Relaxed structures from a DFT study of these cases:
- (cyclopentadienyl)tris(dimethylamido)hafnium adsorbed on a full inhibitor layer of butanethiol (bound by BuSH → C4H9* + S* + ½ H2; 2.7 per nm²), less one molecule per cell, on bare W(110)
- the reaction [S]* + HfCp(NMe2)3 → NMe2* + [S]Hf(C5H5)(NMe2)2* (HfCp(NMe2)3 = (cyclopentadienyl)tris(dimethylamido)hafnium) at a full inhibitor layer of butanethiol (bound by BuSH → C4H9* + S* + ½ H2; 2.7 per nm²) on bare W(110)
- the reaction HfCp(NMe2)3 → Hf(C5H5)(NMe2)2* + NMe2* (HfCp(NMe2)3 = (cyclopentadienyl)tris(dimethylamido)hafnium) at a full inhibitor layer of butanethiol (bound by BuSH → C4H9* + S* + ½ H2; 2.7 per nm²) on bare W(110)
- the reaction HfCp(NMe2)3 → C11H22HfN3* + H* (by C-H scission; HfCp(NMe2)3 = (cyclopentadienyl)tris(dimethylamido)hafnium) at a full inhibitor layer of butanethiol (bound by BuSH → C4H9* + S* + ½ H2; 2.7 per nm²), less one molecule per cell, on bare W(110)
- (cyclopentadienyl)tris(dimethylamido)hafnium adsorbed on a full inhibitor layer of butanethiol (bound by BuSH → C4H9* + S* + ½ H2; 2.7 per nm²) on bare W(110)
- the reaction HfCp(NMe2)3 → C11H22HfN3* + H* (by C-H scission; HfCp(NMe2)3 = (cyclopentadienyl)tris(dimethylamido)hafnium) at a full inhibitor layer of butanethiol (bound by BuSH → C4H9* + S* + ½ H2; 2.7 per nm²) on bare W(110)

They can include metastable forms and reference structures, such as a clean host or a free molecule. Learned potentials proposed many of the starting structures, and made any amorphous part.

A slab (C27H59HfN3S4W84), relaxed in r2SCAN+rVV10 with the first 42 atoms held:
178
Lattice="12.9382 0 0 -5.9863 11.47 0 0 0 30" pbc="T T F"
W 3.862 0.273 6
W 11.586 0.819 6
W 6.373 1.365 6
W 1.159 1.912 6
W 8.883 2.458 6
W 3.669 3.004 6
W -1.545 3.55 6
W 6.179 4.096 6
W 0.965 4.643 6
W 8.69 5.189 6
W 3.476 5.735 6
W -1.738 6.281 6
W 5.986 6.827 6
W 0.772 7.374 6
W 8.497 7.92 6
W 3.283 8.466 6
W -1.931 9.012 6
W 5.793 9.558 6
W 0.579 10.104 6
W -4.635 10.651 6
W 3.09 11.197 6
W 0 0 8.235
W 7.724 0.546 8.235
W 2.51 1.092 8.235
W 10.235 1.639 8.235
W 5.021 2.185 8.235
W -0.193 2.731 8.235
W 7.531 3.277 8.235
W 2.317 3.823 8.235
W 10.042 4.37 8.235
W 4.828 4.916 8.235
W -0.386 5.462 8.235
W 7.338 6.008 8.235
W 2.124 6.554 8.235
W -3.09 7.101 8.235
W 4.635 7.647 8.235
W -0.579 8.193 8.235
W 7.145 8.739 8.235
W 1.931 9.285 8.235
W -3.283 9.832 8.235
W 4.441 10.378 8.235
W -0.772 10.924 8.235
W -1.537 3.537 10.411
W 0.575 10.114 10.447
W 3.871 0.266 10.472
W 11.588 0.819 10.473
W 6.369 1.363 10.468
W 1.162 1.904 10.475
W 8.883 2.451 10.478
W 3.669 2.985 10.492
W 6.186 4.108 10.491
W 0.976 4.635 10.46
W 8.704 5.196 10.463
W 3.473 5.751 10.493
W -1.742 6.284 10.492
W 5.969 6.835 10.464
W 0.769 7.369 10.48
W 8.484 7.918 10.484
W 3.268 8.472 10.459
W -1.944 9.004 10.493
W 5.785 9.557 10.478
W -4.628 10.658 10.498
W 3.091 11.203 10.475
W -0.2 2.741 12.618
W 7.548 3.24 12.633
W 2.34 3.867 12.647
W 10.054 4.317 12.592
W 4.778 4.878 12.643
W -0.431 5.449 12.636
W 7.14 8.751 12.642
W 1.918 9.245 12.603
W 4.459 10.409 12.641
W -0.775 10.928 12.623
W 7.788 0.516 12.651
W 2.578 1.083 12.691
W 10.273 1.628 12.701
W 5.079 2.207 12.72
W 7.33 6.06 12.689
W 2.094 6.553 12.704
W -3.116 7.099 12.72
W 4.624 7.702 12.726
W -0.588 8.263 12.654
W -3.337 9.792 12.741
W -5.948 11.446 12.677
C 9.481 0.382 14.415
C 4.379 0.907 14.402
S 1.387 2.449 14.402
S 8.526 4.698 14.382
S 5.646 6.244 14.426
S -1.381 6.822 14.417
C 2.724 7.905 14.416
C -5.072 9.947 14.444
H 10.545 2.358 14.557
H 5.464 2.877 14.579
H 1.633 5.928 14.558
H 2.231 8.912 14.615
H 8.384 0.24 14.671
H 3.313 0.736 14.685
H -2.801 9.884 14.692
H -5.662 10.874 14.719
H 3.972 10.882 14.738
H -1.099 11.415 14.713
H 3.749 8.053 14.816
H 7.213 9.124 14.83
C 10.03 1.552 15.217
C 4.899 2.075 15.217
C 1.986 6.837 15.204
C -3.79 9.956 15.279
H 1.023 7.239 15.533
H 9.195 2.137 15.617
H 4.054 2.649 15.608
H 11.901 0.712 15.841
H 6.757 1.237 15.847
H -3.769 7.873 15.81
H -3.694 10.928 15.773
H 3.609 5.651 15.96
H -0.931 3.223 16.128
C 11.073 1.274 16.289
C 5.895 1.728 16.311
H 5.374 8.356 16.261
C -3.688 8.841 16.315
H 6.81 3.691 16.439
C 2.738 6.179 16.354
H -1.523 8.896 16.438
H 2.308 9.906 16.376
H 1.503 4.401 16.475
H 4.645 9.912 16.694
C 11.584 2.573 16.899
H 5.439 0.987 16.977
H 3.118 6.969 17.014
H -4.547 8.922 16.989
H 10.636 0.635 17.066
C 6.326 2.961 17.093
C 1.847 5.212 17.122
C -2.389 8.935 17.104
C 5.266 9.094 17.07
H 6.269 9.515 17.257
H 10.772 3.12 17.385
C 1.87 10.049 17.352
H 0.957 5.711 17.519
H -0.576 2.386 17.642
H 5.464 3.449 17.555
H -2.334 9.87 17.668
H 8.338 0.701 17.804
H 5.41 6.562 17.829
H 1.001 8.045 17.804
H -2.296 8.109 17.812
H 7.028 2.704 17.889
H 2.384 4.766 17.963
C 1.183 9.065 18.108
C 1.887 11.243 18.102
N 4.7 8.507 18.265
C 5.428 7.311 18.635
H 6.491 7.532 18.835
C 0.765 9.661 19.32
C 1.205 11.004 19.321
Hf 3.321 9.548 19.362
H 12.446 0.072 19.529
H 5.004 6.866 19.536
H 10.704 1.736 19.595
H 2.112 6.925 19.924
H 6.107 9.869 20.003
N 4.426 11.15 19.985
H 7.038 0.246 20.118
H 9.06 1.291 20.082
H 0.227 9.168 20.116
C 10.114 1.071 20.244
C 5.848 10.913 20.194
C 2.469 7.119 20.941
N 3.204 8.364 21.009
H 3.099 6.264 21.227
H 6.143 11.152 21.226
H 10.357 1.344 21.282
H 1.593 7.117 21.61
C 3.701 8.617 22.343
H 4.247 9.561 22.373
H 4.379 7.817 22.676
H 2.883 8.672 23.078

A slab (C27H59HfN3S4W84), relaxed in r2SCAN+rVV10 with the first 42 atoms held:
178
Lattice="12.9382 0 0 -5.9863 11.47 0 0 0 30" pbc="T T F"
W 3.862 0.273 6
W 11.586 0.819 6
W 6.373 1.365 6
W 1.159 1.912 6
W 8.883 2.458 6
W 3.669 3.004 6
W -1.545 3.55 6
W 6.179 4.096 6
W 0.965 4.643 6
W 8.69 5.189 6
W 3.476 5.735 6
W -1.738 6.281 6
W 5.986 6.827 6
W 0.772 7.374 6
W 8.497 7.92 6
W 3.283 8.466 6
W -1.931 9.012 6
W 5.793 9.558 6
W 0.579 10.104 6
W -4.635 10.651 6
W 3.09 11.197 6
W 0 0 8.235
W 7.724 0.546 8.235
W 2.51 1.092 8.235
W 10.235 1.639 8.235
W 5.021 2.185 8.235
W -0.193 2.731 8.235
W 7.531 3.277 8.235
W 2.317 3.823 8.235
W 10.042 4.37 8.235
W 4.828 4.916 8.235
W -0.386 5.462 8.235
W 7.338 6.008 8.235
W 2.124 6.554 8.235
W -3.09 7.101 8.235
W 4.635 7.647 8.235
W -0.579 8.193 8.235
W 7.145 8.739 8.235
W 1.931 9.285 8.235
W -3.283 9.832 8.235
W 4.441 10.378 8.235
W -0.772 10.924 8.235
W -1.535 3.537 10.408
W 0.575 10.114 10.447
W 3.872 0.266 10.472
W 11.588 0.821 10.468
W 6.37 1.363 10.471
W 1.164 1.906 10.477
W 8.881 2.451 10.477
W 3.671 2.985 10.496
W 6.185 4.107 10.493
W 0.977 4.637 10.462
W 8.704 5.196 10.46
W 3.473 5.752 10.495
W -1.742 6.285 10.494
W 5.967 6.834 10.463
W 0.769 7.37 10.481
W 8.483 7.915 10.483
W 3.267 8.472 10.46
W -1.946 9.003 10.496
W 5.783 9.557 10.473
W -4.627 10.657 10.496
W 3.089 11.203 10.472
W -0.195 2.741 12.616
W 7.55 3.244 12.636
W 2.345 3.869 12.649
W 10.058 4.315 12.586
W 4.782 4.879 12.65
W -0.432 5.452 12.64
W 7.132 8.752 12.634
W 1.914 9.246 12.607
W 4.455 10.406 12.633
W -0.776 10.925 12.624
W 7.79 0.517 12.651
W 2.581 1.083 12.697
W 10.277 1.631 12.689
W 5.084 2.202 12.727
W 7.326 6.058 12.686
W 2.096 6.556 12.706
W -3.121 7.089 12.727
W 4.623 7.704 12.726
W -0.588 8.265 12.654
W -3.338 9.787 12.732
W -5.947 11.448 12.667
C 9.501 0.367 14.384
C 4.387 0.885 14.406
S 1.39 2.453 14.403
S 8.54 4.719 14.378
S 5.648 6.259 14.432
S -1.381 6.836 14.424
C 2.708 7.914 14.431
C -5.103 9.957 14.422
H 1.683 5.893 14.542
H 10.526 2.358 14.566
H 5.5 2.837 14.597
H 2.206 8.913 14.643
H 8.409 0.217 14.658
H 3.32 0.724 14.696
H -2.853 9.789 14.74
H -5.673 10.896 14.698
H 3.996 10.858 14.695
H -1.103 11.381 14.704
H 3.734 8.058 14.831
H 7.147 9.151 14.794
C 10.066 1.511 15.212
C 4.939 2.031 15.233
C 1.983 6.822 15.194
C -3.847 9.915 15.295
H 0.997 7.184 15.496
H 12.014 0.758 15.661
H 9.241 2.053 15.686
H 4.11 2.61 15.652
H 6.788 1.129 15.813
H -3.967 7.831 15.804
H -3.724 10.88 15.798
H 3.637 5.72 16.012
C 11.165 1.182 16.207
C 5.951 1.643 16.3
H -0.985 3.195 16.289
C -3.876 8.79 16.325
H 6.909 3.585 16.428
C 2.719 6.194 16.368
H 1.607 4.334 16.454
H 2.948 10.035 16.518
H -1.74 8.687 16.624
H 10.808 0.405 16.89
H 0.585 8.863 16.937
H 8.154 8.912 16.926
H 5.487 0.909 16.968
C 11.607 2.419 16.977
H 3.014 7.003 17.047
H 5.329 8.122 16.952
C 6.441 2.848 17.087
C 1.846 5.184 17.098
C -2.648 8.804 17.219
C 2.257 10.281 17.309
H 0.904 5.639 17.412
C 1.013 9.652 17.539
H 4.971 9.776 17.497
H 10.779 2.835 17.557
H 5.612 3.343 17.6
H -0.513 2.192 17.662
H 7.174 2.551 17.84
C 5.227 8.772 17.838
H -2.575 9.749 17.765
H -2.681 7.992 17.947
H 2.347 4.805 17.991
H 6.222 8.826 18.306
C 2.451 11.254 18.317
H 9.299 0.426 18.436
H 4.792 6.245 18.41
H -0.261 7.543 18.693
C 0.435 10.238 18.691
N 4.246 8.262 18.77
H -0.509 9.963 19.138
C 4.658 6.951 19.245
C 1.322 11.227 19.172
H -0.021 5.996 19.506
Hf 2.519 9.053 19.529
C -0.012 7.086 19.65
H 5.617 7.005 19.782
H 3.916 6.523 19.923
H 7.161 0.377 20.044
N 1.272 7.54 20.142
H -0.822 7.318 20.361
H 5.293 9.601 20.93
H 1.735 5.721 21.129
C 1.614 6.794 21.344
N 3.241 9.687 21.328
C 4.611 9.959 21.703
H 2.541 7.162 21.786
H 4.793 11.035 21.85
H 0.822 6.881 22.105
H 1.284 9.892 22.071
C 2.317 10.122 22.353
H 2.381 11.206 22.539
H 4.872 9.46 22.649
H 2.513 9.617 23.31

A slab (C16H36S4W84), relaxed in r2SCAN+rVV10 with the first 42 atoms held:
140
Lattice="12.9382 0 0 -5.9863 11.47 0 0 0 25" pbc="T T F"
W 3.862 0.273 6
W 11.586 0.819 6
W 6.373 1.365 6
W 1.159 1.912 6
W 8.883 2.458 6
W 3.669 3.004 6
W -1.545 3.55 6
W 6.179 4.096 6
W 0.965 4.643 6
W 8.69 5.189 6
W 3.476 5.735 6
W -1.738 6.281 6
W 5.986 6.827 6
W 0.772 7.374 6
W 8.497 7.92 6
W 3.283 8.466 6
W -1.931 9.012 6
W 5.793 9.558 6
W 0.579 10.104 6
W -4.635 10.651 6
W 3.09 11.197 6
W 0 0 8.235
W 7.724 0.546 8.235
W 2.51 1.092 8.235
W 10.235 1.639 8.235
W 5.021 2.185 8.235
W -0.193 2.731 8.235
W 7.531 3.277 8.235
W 2.317 3.823 8.235
W 10.042 4.37 8.235
W 4.828 4.916 8.235
W -0.386 5.462 8.235
W 7.338 6.008 8.235
W 2.124 6.554 8.235
W -3.09 7.101 8.235
W 4.635 7.647 8.235
W -0.579 8.193 8.235
W 7.145 8.739 8.235
W 1.931 9.285 8.235
W -3.283 9.832 8.235
W 4.441 10.378 8.235
W -0.772 10.924 8.235
W -1.545 3.554 10.403
W 3.878 0.262 10.465
W 11.592 0.822 10.484
W 6.372 1.357 10.466
W 1.166 1.909 10.471
W 8.881 2.452 10.476
W 3.668 2.979 10.485
W 6.185 4.105 10.491
W 0.978 4.634 10.476
W 8.697 5.196 10.467
W 3.463 5.725 10.498
W -1.742 6.288 10.491
W 5.967 6.835 10.453
W 0.765 7.366 10.471
W 8.486 7.922 10.474
W 3.266 8.471 10.457
W -1.941 9.011 10.488
W 5.791 9.574 10.477
W 0.587 10.099 10.456
W -4.631 10.671 10.511
W 3.103 11.206 10.474
W 7.774 0.517 12.641
W -0.229 2.794 12.584
W 7.541 3.233 12.638
W 10.038 4.325 12.607
W 4.795 4.877 12.613
W 7.15 8.742 12.602
W 1.918 9.203 12.592
W -0.772 10.927 12.63
W 0.068 0.035 12.745
W 2.623 1.109 12.67
W 10.258 1.623 12.686
W 5.066 2.207 12.723
W -0.447 5.455 12.652
W 7.347 6.053 12.702
W 2.124 6.527 12.675
W -3.106 7.12 12.702
W 4.641 7.696 12.668
W -0.558 8.257 12.674
W -3.327 9.792 12.732
W 4.439 10.372 12.653
W 2.284 3.874 12.772
C 9.445 0.332 14.364
C 4.379 0.9 14.418
S 1.03 1.855 14.374
S 8.479 4.648 14.403
S 5.582 6.309 14.413
S -1.404 6.856 14.427
C -5.062 9.887 14.411
H 8.343 0.195 14.625
H 10.601 2.235 14.629
H 5.522 2.821 14.647
H 2.38 6.322 14.646
H 3.325 0.73 14.721
C 2.349 5.168 14.683
H 7.219 9.041 14.741
H -2.808 9.767 14.714
H 3.906 10.812 14.692
H 7.262 10.78 14.726
H -1.107 11.388 14.692
H 3.344 5.022 15.12
C 10.008 1.451 15.232
C 4.953 2.027 15.265
H 0.313 4.71 15.327
C -3.802 9.86 15.278
H 9.185 2.055 15.625
H 4.132 2.606 15.699
H 6.764 1.048 15.825
C 1.303 4.874 15.768
H -4.004 7.78 15.764
H -3.702 10.822 15.792
H 11.773 0.437 15.897
C 10.957 1.018 16.339
C 5.949 1.58 16.327
H 1.569 3.933 16.266
H 0.944 6.918 16.291
C -3.813 8.718 16.295
H -0.892 2.886 16.438
H 6.996 3.469 16.501
H -2.819 8.626 16.74
C 1.2 5.984 16.808
H 10.414 0.342 17.01
H 5.451 0.851 16.976
H 7.071 9.008 16.958
C 11.508 2.211 17.107
C 6.489 2.745 17.142
H 2.18 6.142 17.272
H -0.837 5.58 17.415
C 8.078 8.939 17.379
H 10.704 2.782 17.577
H 5.681 3.268 17.659
H -0.738 1.895 17.889
H 7.201 2.403 17.896
C 0.152 5.679 17.87
H -4.667 9.86 17.935
H 8.075 8.111 18.088
H 0.375 4.739 18.383
H 0.099 6.468 18.623

A slab (C27H59HfN3S4W84), relaxed in r2SCAN+rVV10 with the first 42 atoms held:
178
Lattice="12.9382 0 0 -5.9863 11.47 0 0 0 30" pbc="T T F"
W 3.862 0.273 6
W 11.586 0.819 6
W 6.373 1.365 6
W 1.159 1.912 6
W 8.883 2.458 6
W 3.669 3.004 6
W -1.545 3.55 6
W 6.179 4.096 6
W 0.965 4.643 6
W 8.69 5.189 6
W 3.476 5.735 6
W -1.738 6.281 6
W 5.986 6.827 6
W 0.772 7.374 6
W 8.497 7.92 6
W 3.283 8.466 6
W -1.931 9.012 6
W 5.793 9.558 6
W 0.579 10.104 6
W -4.635 10.651 6
W 3.09 11.197 6
W 0 0 8.235
W 7.724 0.546 8.235
W 2.51 1.092 8.235
W 10.235 1.639 8.235
W 5.021 2.185 8.235
W -0.193 2.731 8.235
W 7.531 3.277 8.235
W 2.317 3.823 8.235
W 10.042 4.37 8.235
W 4.828 4.916 8.235
W -0.386 5.462 8.235
W 7.338 6.008 8.235
W 2.124 6.554 8.235
W -3.09 7.101 8.235
W 4.635 7.647 8.235
W -0.579 8.193 8.235
W 7.145 8.739 8.235
W 1.931 9.285 8.235
W -3.283 9.832 8.235
W 4.441 10.378 8.235
W -0.772 10.924 8.235
W -1.548 3.567 10.416
W 0.989 4.635 10.439
W 5.981 6.83 10.449
W 3.279 8.471 10.445
W 3.877 0.261 10.481
W 11.581 0.831 10.477
W 6.367 1.349 10.455
W 1.163 1.906 10.467
W 8.891 2.461 10.477
W 3.669 2.981 10.476
W 6.186 4.108 10.484
W 8.708 5.192 10.482
W 3.474 5.735 10.485
W -1.732 6.292 10.479
W 0.77 7.396 10.504
W 8.484 7.927 10.456
W -1.93 9.014 10.495
W 5.786 9.576 10.47
W 0.579 10.085 10.5
W -4.632 10.674 10.503
W 3.091 11.189 10.487
W 7.773 0.528 12.632
W -0.197 2.777 12.578
W 7.518 3.209 12.611
W 4.808 4.891 12.601
W -0.36 5.43 12.598
W 2.14 6.496 12.646
W -3.119 7.193 12.627
W 7.16 8.736 12.576
W -0.796 10.929 12.615
W 0.029 0 12.734
W 2.589 1.139 12.685
W 10.261 1.663 12.666
W 5.034 2.212 12.717
W 2.298 3.877 12.717
W 10.034 4.388 12.693
W 7.373 6.037 12.731
W 4.664 7.687 12.651
W -3.323 9.808 12.743
W 4.425 10.379 12.662
W -0.561 8.186 12.795
W 1.868 9.201 12.794
H 3.646 9.023 13.731
S -1.84 6.121 14.338
C 9.462 0.45 14.365
S 0.886 1.666 14.379
S 8.31 4.502 14.429
S 5.631 6.356 14.414
C -5.114 9.86 14.402
C 4.328 1.004 14.463
H 8.375 0.294 14.637
H 10.647 2.338 14.583
H 5.338 3.016 14.551
C 2.582 5.1 14.619
H 3.264 0.834 14.738
H 2.468 6.236 14.684
H 7.195 8.979 14.7
H 7.155 10.711 14.713
H 3.969 10.963 14.682
H 4.816 0.058 14.773
C 0.972 9.055 14.84
H -2.876 9.829 14.79
H 3.634 5.034 14.924
C 10.026 1.587 15.2
C 4.844 2.211 15.234
H 0.588 6.884 15.254
C -3.889 9.887 15.316
C 0.362 7.912 15.484
H 0.723 11.192 15.46
H 9.207 2.219 15.552
H 3.987 2.767 15.625
C 0.466 10.16 15.623
H 1.811 3.425 15.73
H 0.714 4.768 15.71
C 1.778 4.515 15.79
H -3.844 7.794 15.801
H 4.745 8.558 15.801
H -3.853 10.857 15.825
H 6.841 1.726 15.85
H 11.739 0.546 15.969
H 3.568 9.833 16.116
C 5.891 1.999 16.322
C -3.891 8.749 16.336
C 10.929 1.176 16.351
H -0.844 3 16.42
H 6.29 4.121 16.528
C -0.552 8.318 16.487
C 4.256 9.128 16.603
C -0.504 9.725 16.551
H 6.918 8.524 16.736
H -2.981 8.826 16.927
H 10.338 0.555 17.03
H 5.592 1.161 16.958
H -1.199 7.667 17.049
C 11.493 2.379 17.09
H 3.443 4.909 17.079
H 5.023 9.732 17.112
C 6.077 3.256 17.161
C 2.35 4.905 17.151
H -1.103 10.358 17.193
C 7.839 8.77 17.263
H 2.072 5.933 17.403
H 10.69 3.002 17.493
H 4.929 6.713 17.548
N 3.523 8.291 17.522
Hf 1.612 8.93 17.627
H 5.177 3.474 17.742
H 7.71 9.75 17.732
H -0.808 2.068 17.92
H 6.909 3.146 17.86
H 2.286 2.935 18.043
H 7.958 8.031 18.057
H -0.154 6.219 18.153
C 4.376 7.373 18.234
H 0.838 3.892 18.34
C 1.925 3.947 18.254
N 1.939 10.634 18.713
H 5.125 7.918 18.83
H 3.785 6.754 18.91
H 4.032 10.512 18.883
H -0.121 11.035 18.949
H 9.354 0.674 19.112
H 6.909 0.992 19.072
N 0.919 7.749 19.143
H 2.323 4.249 19.226
C -0.006 6.633 19.15
C 3.192 11.071 19.291
C 0.85 11.388 19.301
H -0.99 6.92 19.554
H 0.374 5.82 19.783
H 3.197 10.933 20.385
H 0.851 11.291 20.398
C 1.321 8.044 20.511
H 2.026 8.874 20.545
H 1.801 7.171 20.977
H 0.454 8.307 21.137

A slab (C27H59HfN3S4W84), relaxed in r2SCAN+rVV10 with the first 42 atoms held:
178
Lattice="12.9382 0 0 -5.9863 11.47 0 0 0 30" pbc="T T F"
W 3.862 0.273 6
W 11.586 0.819 6
W 6.373 1.365 6
W 1.159 1.912 6
W 8.883 2.458 6
W 3.669 3.004 6
W -1.545 3.55 6
W 6.179 4.096 6
W 0.965 4.643 6
W 8.69 5.189 6
W 3.476 5.735 6
W -1.738 6.281 6
W 5.986 6.827 6
W 0.772 7.374 6
W 8.497 7.92 6
W 3.283 8.466 6
W -1.931 9.012 6
W 5.793 9.558 6
W 0.579 10.104 6
W -4.635 10.651 6
W 3.09 11.197 6
W 0 0 8.235
W 7.724 0.546 8.235
W 2.51 1.092 8.235
W 10.235 1.639 8.235
W 5.021 2.185 8.235
W -0.193 2.731 8.235
W 7.531 3.277 8.235
W 2.317 3.823 8.235
W 10.042 4.37 8.235
W 4.828 4.916 8.235
W -0.386 5.462 8.235
W 7.338 6.008 8.235
W 2.124 6.554 8.235
W -3.09 7.101 8.235
W 4.635 7.647 8.235
W -0.579 8.193 8.235
W 7.145 8.739 8.235
W 1.931 9.285 8.235
W -3.283 9.832 8.235
W 4.441 10.378 8.235
W -0.772 10.924 8.235
W 6.367 1.347 10.45
W -1.55 3.567 10.417
W 0.99 4.633 10.444
W 3.876 0.258 10.471
W 11.582 0.831 10.478
W 1.168 1.91 10.472
W 8.891 2.461 10.476
W 3.671 2.977 10.47
W 6.188 4.107 10.481
W 8.706 5.195 10.485
W 3.47 5.73 10.492
W -1.733 6.29 10.476
W 5.979 6.83 10.452
W 0.771 7.395 10.506
W 8.479 7.93 10.455
W 3.279 8.468 10.453
W -1.928 9.012 10.49
W 5.782 9.577 10.474
W 0.586 10.082 10.489
W -4.638 10.676 10.498
W 3.093 11.187 10.489
W 7.771 0.529 12.622
W -0.205 2.781 12.577
W 7.527 3.21 12.608
W 4.806 4.862 12.592
W -0.369 5.431 12.598
W -3.136 7.196 12.622
W 7.145 8.741 12.58
W -0.802 10.923 12.6
W 0.041 0.016 12.735
W 2.602 1.136 12.671
W 10.266 1.663 12.666
W 5.048 2.198 12.704
W 10.034 4.397 12.697
W 7.36 6.042 12.741
W 2.131 6.49 12.657
W 4.659 7.679 12.663
W -3.336 9.806 12.738
W 4.424 10.378 12.667
W 2.296 3.872 12.759
W -0.576 8.186 12.772
W 1.859 9.207 12.811
H 3.653 9.016 13.743
S -1.798 6.225 14.341
C 9.449 0.448 14.353
C 4.421 0.901 14.427
S 0.962 1.739 14.373
S 8.311 4.506 14.435
S 5.57 6.29 14.415
C -5.093 9.886 14.4
H 8.354 0.344 14.613
H 10.633 2.348 14.56
H 5.382 2.915 14.63
C 2.434 5.118 14.675
H 2.449 6.262 14.694
H 7.2 9.028 14.725
H -2.82 9.865 14.672
H 7.223 10.769 14.72
H 3.9 10.948 14.701
H -1.146 11.358 14.668
H 3.376 0.818 14.786
C 1.054 9.149 14.911
H 3.458 4.958 15.031
C 10.037 1.576 15.182
C 5.147 1.963 15.239
C -3.822 9.855 15.245
H 0.645 6.991 15.345
H 6.143 1.617 15.516
H 0.843 11.295 15.503
H 9.229 2.201 15.573
H 0.464 4.979 15.623
C 0.471 8.021 15.6
H 8.656 7.803 15.692
C 0.591 10.266 15.698
H 11.801 0.558 15.839
H 1.47 3.589 15.842
C 1.502 4.68 15.813
H -3.745 10.787 15.818
H 4.377 9.689 15.992
H 3.434 2.879 16.155
H 5.491 8.34 16.174
C -3.762 8.639 16.172
C 10.983 1.136 16.282
H -2.727 8.323 16.28
H -0.87 3.005 16.41
C 4.395 2.462 16.467
H 5.41 4.369 16.642
C -0.372 8.448 16.652
C 4.837 9.027 16.727
C -0.316 9.855 16.699
H 10.431 0.453 16.931
H 4.167 1.591 17.095
C 11.533 2.315 17.067
C 5.208 3.483 17.249
H 3.074 5.131 17.193
C 1.982 5.158 17.181
H 1.719 6.209 17.336
H -0.965 7.812 17.285
H 7.558 9.326 17.449
H 5.474 9.651 17.377
H -0.832 10.491 17.407
H 6.743 0.612 17.52
H 6.172 3.065 17.549
N 3.834 8.315 17.486
C -4.362 8.941 17.537
Hf 1.929 9.054 17.493
H 10.727 2.874 17.551
H 5.017 6.579 17.7
H 8.229 1.538 17.777
H -0.71 1.986 17.842
H -3.767 9.689 18.068
C 7.62 0.701 18.158
H 1.758 3.273 18.22
H 4.684 3.801 18.152
H 8.536 8.041 18.155
N 2.403 10.943 18.206
C 1.445 4.316 18.329
C 4.454 7.3 18.31
H 0.353 4.326 18.361
H -0.218 6.685 18.68
H 10.039 0.598 18.917
H 3.702 6.757 18.883
H 5.17 7.749 19.018
H 4.208 10.315 19.112
C 3.501 11.145 19.143
H 7.269 1 19.158
N 1.289 8.078 19.182
H 1.81 4.679 19.293
C 0.151 7.252 19.532
H -0.683 7.843 19.943
H 2.922 8.976 20.184
H 3.136 11.249 20.176
H 0.432 6.52 20.3
C 2.006 8.429 20.4
H 2.293 7.524 20.956
H 1.395 9.048 21.075
